Relaxed point defects in SiAlLi5Se2 (P-3m1)

Each is one defect in a periodic cell, named by the atoms that it adds and removes. Nearby atoms may have rearranged, and its site needn't be the most stable one. Unless it was free, the lattice is the bulk crystal's, which may come from another functional.

One Se vacancy (Al14Li70Se27Si14), relaxed in r2SCAN:
125
Lattice="8.3815 7.2586 0 -10.4769 3.6293 0 -14.6677 3.6293 21.0523" pbc="T T T"
Al -4.187 2.417 0.917
Al -0.001 2.418 0.914
Al -6.29 6.047 0.917
Al 2.095 6.049 0.912
Al -2.095 6.053 0.917
Al -4.189 9.678 0.914
Al -0.001 9.68 0.914
Si -2.092 1.206 1.681
Si -8.387 4.837 1.681
Si -4.191 4.839 1.674
Si -0.001 4.839 1.673
Si -6.286 8.468 1.673
Si -2.094 8.473 1.681
Si 2.096 8.469 1.673
Li -10.477 3.629 2.744
Li -6.29 3.632 2.751
Li -2.096 3.625 2.751
Li -8.381 7.257 2.751
Li -4.187 7.26 2.751
Li -0.002 7.259 2.752
Li 4.192 7.26 2.752
Li -12.562 4.832 4.432
Li -8.394 4.833 4.432
Li -4.191 4.839 4.439
Li -0.003 4.836 4.441
Li -6.282 8.467 4.441
Li -2.094 8.482 4.432
Li 2.095 8.472 4.441
Se -6.302 3.632 5.322
Se -2.09 3.615 5.323
Se -8.39 7.247 5.322
Se -4.181 7.271 5.322
Se -0.006 7.272 5.322
Se -6.272 10.887 5.322
Li -4.192 2.417 6.187
Li -10.478 6.02 6.178
Li -2.092 6.049 6.187
Li -6.288 6.051 6.187
Li -8.382 9.678 6.188
Li -4.165 9.692 6.178
Li -0.025 9.694 6.178
Li -10.477 3.63 7.933
Li -6.29 3.63 7.911
Li -12.571 7.255 7.911
Li -8.384 7.256 7.911
Li -4.188 7.262 7.911
Li -0.001 7.263 7.911
Li -6.282 10.887 7.911
Se -8.389 2.424 8.774
Se -14.671 6.049 8.785
Se -10.477 6.04 8.774
Se -2.094 6.046 8.786
Se -6.285 6.052 8.785
Se -8.382 9.678 8.783
Se -4.183 9.683 8.774
Li -12.575 4.84 9.658
Li -8.38 4.841 9.658
Li -4.191 4.839 9.66
Li -10.477 8.467 9.657
Li -6.285 8.47 9.657
Li -2.095 8.466 9.658
Li -8.383 12.099 9.657
Li -8.384 2.421 11.381
Li -14.669 6.05 11.383
Li -10.477 6.046 11.381
Li -6.285 6.05 11.382
Li -12.572 9.677 11.383
Li -8.381 9.678 11.381
Li -4.188 9.68 11.381
Se -12.572 4.839 12.255
Se -8.382 4.839 12.255
Se -14.668 8.469 12.258
Se -10.476 8.466 12.255
Se -6.285 8.47 12.254
Se -2.095 8.468 12.255
Se -8.384 12.099 12.254
Li -10.477 3.629 13.131
Li -16.763 7.259 13.131
Li -12.572 7.258 13.131
Li -8.381 7.259 13.13
Li -4.191 7.259 13.131
Li -10.477 10.887 13.13
Li -6.287 10.889 13.129
Li -16.764 4.839 14.858
Li -12.572 4.839 14.859
Li -8.382 4.839 14.859
Li -14.668 8.468 14.859
Li -10.477 8.468 14.858
Li -6.286 8.469 14.858
Li -12.572 12.098 14.859
Se -10.477 3.629 15.728
Se -16.763 7.258 15.728
Se -12.572 7.258 15.728
Se -8.381 7.259 15.728
Se -14.668 10.888 15.728
Se -10.477 10.888 15.727
Se -6.287 10.888 15.726
Li -18.859 6.049 16.613
Li -14.668 6.048 16.612
Li -10.477 6.049 16.613
Li -16.763 9.678 16.613
Li -12.572 9.678 16.613
Li -8.381 9.679 16.612
Li -4.192 9.678 16.612
Li -20.956 7.261 18.306
Li -16.764 7.256 18.306
Li -12.571 7.258 18.305
Li -8.379 7.259 18.305
Li -14.668 10.887 18.305
Li -10.477 10.889 18.305
Li -6.286 10.888 18.305
Si -18.86 6.049 19.388
Si -14.667 6.047 19.388
Si -10.476 6.05 19.389
Si -16.763 9.676 19.389
Si -12.572 9.678 19.385
Si -8.381 9.679 19.388
Si -14.67 13.308 19.388
Al -18.859 8.468 20.148
Al -14.667 8.468 20.147
Al -10.477 8.469 20.147
Al -12.573 12.097 20.147
Al -16.764 4.84 20.15
Al -12.571 4.839 20.151
Al -16.763 12.096 20.151
